Relaxed structures: P4/nmm PrOI(001) on Fd-3m Si(100)

9 cells of PrOI(001) on 10 of Si(100), with [010] along [01-2]; the film is strained by −1.4% and −1.4% in the plane and +3.3% along its normal. The learned potential PET-MAD placed the film on the substrate, for up to three pairs of terminations. DFT then relaxed up to 6 Å on each side of the interface, with the rest of the substrate held and the rest of the film rigid, and the same atoms of each slab alone.

The interface (20 H, 36 I, 36 O, 36 Pr and 170 Si atoms), relaxed in r2SCAN+rVV10:
298
Lattice="3.8403 11.5209 0 -11.5209 3.8403 0 0 0 56" pbc="T T F"
H -1.918 1.66 7.139
H -9.598 5.5 7.139
H -5.758 5.5 7.139
H -1.918 5.5 7.139
H -9.598 9.34 7.139
H -5.758 9.34 7.139
H -1.917 9.34 7.139
H 1.923 9.34 7.139
H -5.758 13.18 7.139
H -1.918 13.18 7.139
H -9.606 3.691 8.289
H -5.766 3.691 8.289
H -1.926 3.691 8.289
H -9.606 7.531 8.289
H -5.766 7.531 8.289
H -1.926 7.531 8.289
H 1.915 7.531 8.289
H -5.766 11.371 8.289
H -1.926 11.371 8.289
H 1.915 11.371 8.289
Si -5.761 2.223 8.513
Si -1.92 2.223 8.513
Si -9.601 6.063 8.513
Si -5.761 6.063 8.513
Si -1.92 6.063 8.513
Si 1.92 6.063 8.513
Si -5.761 9.904 8.513
Si -1.92 9.904 8.513
Si 1.92 9.904 8.513
Si -5.761 13.744 8.513
Si -3.842 1.896 9.804
Si -0.001 1.895 9.804
Si -7.682 5.736 9.804
Si -3.842 5.736 9.804
Si -0.001 5.736 9.804
Si -7.682 9.576 9.804
Si -3.842 9.576 9.804
Si -0.001 9.576 9.804
Si -7.682 13.416 9.804
Si -3.842 13.416 9.804
Si -7.68 3.818 11.161
Si -3.84 3.818 11.161
Si 0 3.818 11.161
Si -7.68 7.658 11.161
Si -3.84 7.658 11.161
Si 0 7.658 11.161
Si -7.68 11.499 11.161
Si -3.84 11.498 11.161
Si 0 11.498 11.161
Si -7.68 15.339 11.161
Si -9.601 3.842 12.517
Si -5.761 3.842 12.517
Si -1.921 3.842 12.517
Si -9.601 7.683 12.517
Si -5.761 7.683 12.517
Si -1.921 7.683 12.517
Si 1.92 7.683 12.517
Si -5.761 11.523 12.517
Si -1.921 11.523 12.517
Si 1.92 11.523 12.517
Si -5.76 1.92 13.871
Si -1.92 1.92 13.871
Si -9.601 5.76 13.871
Si -5.76 5.76 13.871
Si -1.92 5.76 13.871
Si 1.92 5.76 13.871
Si -5.76 9.601 13.871
Si -1.92 9.601 13.871
Si 1.92 9.601 13.871
Si -5.76 13.441 13.871
Si -3.84 1.92 15.229
Si 0 1.92 15.229
Si -7.681 5.76 15.229
Si -3.84 5.76 15.229
Si 0 5.76 15.229
Si -7.681 9.601 15.229
Si -3.84 9.601 15.229
Si 0 9.601 15.229
Si -7.681 13.441 15.229
Si -3.84 13.441 15.229
Si 0 0 16.587
Si -7.681 3.84 16.587
Si -3.84 3.84 16.587
Si 0 3.84 16.587
Si -7.681 7.681 16.587
Si -3.84 7.681 16.587
Si 0 7.681 16.587
Si -7.681 11.521 16.587
Si -3.84 11.521 16.587
Si 0 11.521 16.587
Si -9.601 3.84 17.945
Si -5.76 3.84 17.945
Si -1.92 3.84 17.945
Si -9.601 7.681 17.945
Si -5.76 7.681 17.945
Si -1.92 7.681 17.945
Si 1.92 7.681 17.945
Si -5.76 11.521 17.945
Si -1.92 11.521 17.945
Si 1.92 11.521 17.945
Si -5.76 1.92 19.302
Si -1.92 1.92 19.302
Si -9.601 5.76 19.302
Si -5.76 5.76 19.302
Si -1.92 5.76 19.302
Si 1.92 5.76 19.302
Si -5.76 9.601 19.302
Si -1.92 9.601 19.302
Si 1.92 9.601 19.302
Si -5.76 13.441 19.302
Si -3.84 1.92 20.66
Si 0 1.92 20.66
Si -7.681 5.76 20.66
Si -3.84 5.76 20.66
Si 0 5.76 20.66
Si -7.681 9.601 20.66
Si -3.84 9.601 20.66
Si 0 9.601 20.66
Si -7.681 13.441 20.66
Si -3.84 13.441 20.66
Si 0 0 22.018
Si -7.681 3.84 22.018
Si -3.84 3.84 22.018
Si 0 3.84 22.018
Si -7.681 7.681 22.018
Si -3.84 7.681 22.018
Si 0 7.681 22.018
Si -7.681 11.521 22.018
Si -3.84 11.521 22.018
Si 0 11.521 22.018
Si -9.601 3.84 23.376
Si -5.76 3.84 23.376
Si -1.92 3.84 23.376
Si -9.601 7.681 23.376
Si -5.76 7.681 23.376
Si -1.92 7.681 23.376
Si 1.92 7.681 23.376
Si -5.76 11.521 23.376
Si -1.92 11.521 23.376
Si 1.92 11.521 23.376
Si -5.76 1.92 24.733
Si -1.92 1.92 24.733
Si -9.601 5.76 24.733
Si -5.76 5.76 24.733
Si -1.92 5.76 24.733
Si 1.92 5.76 24.733
Si -5.76 9.601 24.733
Si -1.92 9.601 24.733
Si 1.92 9.601 24.733
Si -5.76 13.441 24.733
Si -3.828 1.843 26.074
Si -0.008 1.997 26.078
Si -7.688 5.685 26.089
Si -3.845 5.81 26.073
Si 0.001 5.765 26.144
Si -7.678 9.53 26.081
Si -0.003 9.515 26.077
Si -3.838 9.659 26.096
Si -3.836 13.44 26.133
Si -7.675 13.506 26.062
Si -3.834 3.826 27.326
Si -7.638 11.527 27.313
Si -11.472 3.939 27.412
Si 0.026 11.398 27.434
Si -7.672 3.816 27.543
Si -0.003 3.862 27.536
Si -7.659 7.579 27.457
Si -3.865 7.757 27.452
Si -3.853 11.539 27.543
Si 0.008 7.663 27.552
Si -1.996 3.779 28.813
Si -5.668 3.906 28.812
Si -5.751 7.583 28.847
Si 2.03 7.668 28.809
Si 1.95 11.549 28.779
Si -5.854 11.587 28.83
Si -9.643 3.902 28.886
Si -9.596 7.525 28.899
Si -1.947 7.761 28.905
Si -1.878 11.356 28.868
Si -4.808 1.868 29.53
Si -8.608 9.51 29.604
Si 3.003 9.631 29.627
Si -2.912 5.76 29.651
Si -6.356 9.57 29.947
Si -2.551 1.87 30.047
Si -8.876 5.721 30.192
Si -5.197 5.732 30.223
Si -2.756 9.58 30.182
Si -6.269 13.491 30.183
I -1.054 10.142 32.938
I 0.189 1.165 32.976
I 1.477 4.994 33.006
I -2.316 6.296 33.021
I -7.458 3.679 33.058
I -6.199 7.585 33.114
I 2.701 8.822 33.055
I -4.899 11.385 33.078
I -3.683 2.504 33.194
Pr -8.757 6.278 34.934
Pr -3.648 8.849 34.949
Pr -6.192 13.963 34.931
Pr -1.074 3.723 34.957
Pr -4.932 5.009 34.96
Pr 0.206 7.559 34.953
Pr -7.475 10.118 34.952
Pr 1.487 11.407 34.955
Pr -2.372 12.692 34.964
O 0.844 3.08 36.146
O -9.405 4.362 36.139
O -1.716 8.207 36.138
O 0.839 9.487 36.147
O 3.403 10.764 36.142
O -6.843 12.048 36.148
O -1.713 1.802 36.157
O -5.565 3.086 36.182
O -2.994 4.372 36.164
O -6.848 5.645 36.16
O -0.436 5.643 36.152
O -4.274 6.929 36.158
O 2.12 6.922 36.157
O -8.126 8.202 36.154
O -5.559 9.485 36.168
O -2.995 10.759 36.155
O -0.437 12.036 36.152
O -4.287 13.325 36.164
Pr 0.201 1.164 37.363
Pr -3.64 2.444 37.363
Pr -7.48 3.724 37.363
Pr 1.481 5.004 37.363
Pr -2.36 6.284 37.363
Pr -6.2 7.564 37.363
Pr 2.761 8.844 37.363
Pr -1.08 10.124 37.363
Pr -4.92 11.404 37.363
I -1.078 3.723 39.269
I -4.918 5.003 39.269
I -8.759 6.283 39.269
I 0.202 7.563 39.269
I -3.638 8.844 39.269
I -7.479 10.124 39.269
I 1.482 11.404 39.269
I -2.358 12.684 39.269
I -6.198 13.964 39.269
I 0.202 1.161 42.588
I -3.638 2.442 42.588
I -7.478 3.722 42.588
I 1.482 5.002 42.588
I -2.358 6.282 42.588
I -6.198 7.562 42.588
I 2.762 8.842 42.588
I -1.078 10.122 42.588
I -4.918 11.402 42.588
Pr -1.079 3.723 44.495
Pr -4.919 5.003 44.495
Pr -8.76 6.283 44.495
Pr 0.201 7.563 44.495
Pr -3.639 8.844 44.495
Pr -7.48 10.124 44.495
Pr 1.481 11.404 44.495
Pr -2.359 12.684 44.495
Pr -6.199 13.964 44.495
O -1.717 1.801 45.735
O -5.558 3.081 45.735
O 0.844 3.082 45.736
O -9.398 4.361 45.735
O -2.996 4.362 45.736
O -6.836 5.642 45.736
O -0.437 5.641 45.735
O -4.278 6.921 45.735
O 2.124 6.922 45.736
O -8.118 8.202 45.735
O -1.716 8.202 45.736
O -5.556 9.482 45.736
O 0.843 9.482 45.735
O -2.998 10.762 45.735
O 3.405 10.762 45.736
O -6.838 12.042 45.735
O -0.436 12.042 45.736
O -4.276 13.322 45.736
Pr 0.2 1.16 46.967
Pr -3.64 2.44 46.967
Pr -7.48 3.72 46.967
Pr 1.48 5 46.967
Pr -2.36 6.28 46.967
Pr -6.2 7.56 46.967
Pr 2.761 8.841 46.967
Pr -1.08 10.121 46.967
Pr -4.92 11.401 46.967
I -1.079 3.723 48.921
I -4.919 5.003 48.921
I -8.759 6.283 48.921
I 0.201 7.563 48.921
I -3.639 8.843 48.921
I -7.479 10.123 48.921
I 1.481 11.403 48.921
I -2.359 12.683 48.921
I -6.199 13.963 48.921

The strained slab of P4/nmm PrOI(001) alone (36 I, 36 O and 36 Pr atoms), relaxed in r2SCAN+rVV10:
108
Lattice="3.8403 11.5209 0 -11.5209 3.8403 0 0 0 30.24" pbc="T T F"
I 0.223 1.125 7.228
I -3.618 2.405 7.228
I -7.458 3.685 7.228
I 1.502 4.965 7.228
I -2.338 6.245 7.228
I -6.178 7.525 7.228
I 2.783 8.805 7.228
I -1.058 10.085 7.228
I -4.898 11.365 7.228
Pr -1.058 3.685 9.141
Pr -4.898 4.965 9.142
Pr -8.738 6.245 9.141
Pr 0.222 7.525 9.141
Pr -3.618 8.805 9.141
Pr -7.458 10.085 9.141
Pr 1.502 11.365 9.141
Pr -2.338 12.645 9.142
Pr -6.178 13.925 9.141
O -1.698 1.765 10.348
O -5.538 3.045 10.348
O 0.862 3.045 10.348
O -9.378 4.325 10.348
O -2.978 4.325 10.348
O -6.818 5.605 10.348
O -0.418 5.605 10.348
O -4.258 6.885 10.348
O 2.143 6.885 10.348
O -8.098 8.165 10.348
O -1.698 8.165 10.348
O -5.538 9.445 10.348
O 0.862 9.445 10.348
O -2.978 10.725 10.348
O 3.423 10.725 10.348
O -6.818 12.005 10.348
O -0.418 12.005 10.348
O -4.258 13.286 10.348
Pr 0.222 1.125 11.555
Pr -3.618 2.405 11.555
Pr -7.458 3.685 11.555
Pr 1.502 4.965 11.555
Pr -2.338 6.245 11.555
Pr -6.178 7.525 11.555
Pr 2.783 8.805 11.555
Pr -1.058 10.085 11.555
Pr -4.898 11.365 11.555
I -1.056 3.684 13.461
I -4.897 4.964 13.461
I -8.737 6.245 13.461
I 0.224 7.525 13.461
I -3.616 8.805 13.461
I -7.457 10.085 13.461
I 1.504 11.365 13.461
I -2.336 12.645 13.461
I -6.177 13.925 13.461
I 0.224 1.122 16.78
I -3.616 2.403 16.78
I -7.457 3.683 16.78
I 1.504 4.963 16.78
I -2.336 6.243 16.78
I -6.177 7.523 16.78
I 2.784 8.803 16.78
I -1.056 10.083 16.78
I -4.896 11.363 16.78
Pr -1.057 3.684 18.687
Pr -4.898 4.964 18.687
Pr -8.738 6.244 18.687
Pr 0.223 7.524 18.687
Pr -3.618 8.805 18.687
Pr -7.458 10.085 18.687
Pr 1.503 11.365 18.687
Pr -2.337 12.645 18.687
Pr -6.178 13.925 18.687
O -1.696 1.762 19.927
O -5.536 3.042 19.927
O 0.866 3.043 19.928
O -9.376 4.322 19.927
O -2.974 4.323 19.928
O -6.815 5.603 19.928
O -0.416 5.602 19.927
O -4.256 6.883 19.927
O 2.146 6.883 19.928
O -8.096 8.163 19.927
O -1.694 8.163 19.928
O -5.535 9.443 19.928
O 0.864 9.443 19.927
O -2.976 10.723 19.927
O 3.426 10.723 19.928
O -6.816 12.003 19.927
O -0.414 12.003 19.928
O -4.254 13.283 19.928
Pr 0.222 1.121 21.158
Pr -3.618 2.401 21.158
Pr -7.459 3.681 21.158
Pr 1.502 4.961 21.158
Pr -2.338 6.241 21.158
Pr -6.178 7.521 21.158
Pr 2.782 8.802 21.158
Pr -1.058 10.082 21.158
Pr -4.898 11.362 21.158
I -1.057 3.684 23.113
I -4.897 4.964 23.113
I -8.738 6.244 23.113
I 0.223 7.524 23.113
I -3.617 8.804 23.113
I -7.458 10.084 23.113
I 1.503 11.364 23.113
I -2.337 12.644 23.113
I -6.177 13.924 23.113
